Relaxed surfaces of AlSnPt (F-43m)

Miller indices refer to the conventional cell with roughly a = 6.2 Å. A slab's termination, or an adsorbate's site, needn't be the most stable one. Unless it was free, the lattice is the bulk crystal's, which may come from another functional.

A (111) slab (3 Al, 3 Pt and 3 Sn atoms), relaxed in RPBE with the first 5 atoms held:
9
Lattice="4.4354 0 0 -2.2177 3.8412 0 0 0 23.3337" pbc="T T F"
Al 0 2.561 6.138
Pt 2.218 1.28 6.795
Sn 0 0 7.687
Al 2.218 1.28 9.511
Pt 0 0 10.417
Sn 0 2.561 11.351
Al 0 0 13.218
Pt 0 2.561 14.029
Sn 2.218 1.28 15.043

A (111) slab with O added as an adsorbate (9 Al, 1 O, 9 Pt and 9 Sn atoms), relaxed in RPBE with the first 15 atoms held:
28
Lattice="0 7.6824 0 -6.6531 3.8412 0 0 0 23.3337" pbc="T T F"
Sn -2.218 1.28 5.819
Sn -4.435 5.122 5.819
Sn 0 5.122 5.819
Pt -4.435 2.561 6.829
Pt 0 2.561 6.829
Pt -2.218 6.402 6.829
Al 0 0 7.633
Al -2.218 3.841 7.633
Al -4.435 7.682 7.633
Sn -4.435 2.561 9.511
Sn 0 2.561 9.511
Sn -2.218 6.402 9.511
Pt 0 0 10.417
Pt -2.218 3.841 10.417
Pt -4.435 7.682 10.417
Al -2.262 8.943 11.145
Al -4.383 5.112 11.205
Al -0.004 5.158 11.224
Sn -0.091 0.287 13.063
Sn -4.523 7.682 13.203
Sn -2.027 3.476 13.289
Pt -4.273 4.967 13.727
Pt -0.055 5.31 13.75
Al -2.294 6.275 14.415
Pt -2.338 8.78 14.574
Al -4.577 10.308 14.946
Al -0.496 7.698 15.959
O -5.58 10.863 16.312

A (111) slab with O added as an adsorbate (9 Al, 1 O, 9 Pt and 9 Sn atoms), relaxed in RPBE with the first 15 atoms held:
28
Lattice="0 7.6824 0 -6.6531 3.8412 0 0 0 23.3337" pbc="T T F"
Sn -2.218 1.28 5.819
Sn -4.435 5.122 5.819
Sn 0 5.122 5.819
Pt -4.435 2.561 6.829
Pt 0 2.561 6.829
Pt -2.218 6.402 6.829
Al 0 0 7.633
Al -2.218 3.841 7.633
Al -4.435 7.682 7.633
Sn -4.435 2.561 9.511
Sn 0 2.561 9.511
Sn -2.218 6.402 9.511
Pt 0 0 10.417
Pt -2.218 3.841 10.417
Pt -4.435 7.682 10.417
Al -4.426 5.109 11.25
Al 0 5.129 11.189
Al -2.227 8.95 11.25
Sn -2.111 3.881 13.15
Sn 0 7.584 13.106
Sn -4.542 7.722 13.15
Pt -2.211 1.276 13.93
Pt -4.442 5.117 13.93
Pt 0 5.233 14.348
Al -4.369 2.604 14.619
Al -2.284 6.446 14.619
Al 0 2.342 14.839
O 0 3.716 15.869

A (111) slab with CO added as an adsorbate (9 Al, 1 C, 1 O, 9 Pt and 9 Sn atoms), relaxed in RPBE with the first 15 atoms held:
29
Lattice="0 7.6824 0 -6.6531 3.8412 0 0 0 23.3337" pbc="T T F"
Sn -2.218 1.28 5.819
Sn -4.435 5.122 5.819
Sn 0 5.122 5.819
Pt -4.435 2.561 6.829
Pt 0 2.561 6.829
Pt -2.218 6.402 6.829
Al 0 0 7.633
Al -2.218 3.841 7.633
Al -4.435 7.682 7.633
Sn -4.435 2.561 9.511
Sn 0 2.561 9.511
Sn -2.218 6.402 9.511
Pt 0 0 10.417
Pt -2.218 3.841 10.417
Pt -4.435 7.682 10.417
Al -4.435 5.122 11.068
Al -2.218 1.28 11.309
Al 0 5.122 11.309
Sn -6.505 3.927 13.141
Sn -2.366 3.927 13.141
Sn -4.435 7.512 13.141
Pt -2.217 1.28 13.992
Pt 0 5.122 13.992
Al -0.139 2.641 14.698
Pt -4.435 5.122 14.699
Al -2.079 6.482 14.698
Al -4.435 10.084 14.698
C -4.435 5.123 16.595
O -4.435 5.125 17.757

A (111) slab with CO added as an adsorbate (9 Al, 1 C, 1 O, 9 Pt and 9 Sn atoms), relaxed in RPBE with the first 15 atoms held:
29
Lattice="0 7.6824 0 -6.6531 3.8412 0 0 0 23.3337" pbc="T T F"
Sn -2.218 1.28 5.819
Sn -4.435 5.122 5.819
Sn 0 5.122 5.819
Pt -4.435 2.561 6.829
Pt 0 2.561 6.829
Pt -2.218 6.402 6.829
Al 0 0 7.633
Al -2.218 3.841 7.633
Al -4.435 7.682 7.633
Sn -4.435 2.561 9.511
Sn 0 2.561 9.511
Sn -2.218 6.402 9.511
Pt 0 0 10.417
Pt -2.218 3.841 10.417
Pt -4.435 7.682 10.417
Al -4.427 5.117 11.149
Al -6.644 8.973 11.288
Al -2.222 8.951 11.288
Sn -6.551 3.905 13.144
Sn -2.27 3.873 13.111
Sn -4.438 7.563 13.145
Pt -2.198 8.945 13.987
Pt -6.627 8.957 13.989
Pt -4.355 5.075 14.391
Al -2.117 6.427 14.68
Al -4.406 10.145 14.679
Al -0.15 2.651 14.816
C -5.356 5.641 16.139
O -5.138 5.498 17.292

A (111) slab (9 Al, 9 Pt and 9 Sn atoms), relaxed in RPBE with the first 15 atoms held:
27
Lattice="0 7.6824 0 -6.6531 3.8412 0 0 0 23.3337" pbc="T T F"
Sn -2.218 1.28 5.819
Sn -4.435 5.122 5.819
Sn 0 5.122 5.819
Pt -4.435 2.561 6.829
Pt 0 2.561 6.829
Pt -2.218 6.402 6.829
Al 0 0 7.633
Al -2.218 3.841 7.633
Al -4.435 7.682 7.633
Sn -4.435 2.561 9.511
Sn 0 2.561 9.511
Sn -2.218 6.402 9.511
Pt 0 0 10.417
Pt -2.218 3.841 10.417
Pt -4.435 7.682 10.417
Al -2.218 1.28 11.248
Al 0 5.122 11.248
Al -4.435 5.122 11.251
Sn -2.216 3.84 13.132
Sn -4.435 7.686 13.133
Sn -0.002 7.681 13.132
Pt -2.217 1.28 14.016
Pt -4.435 5.122 14.016
Pt 0 5.122 14.016
Al -4.435 2.565 14.652
Al -6.65 6.4 14.651
Al -2.221 6.4 14.651
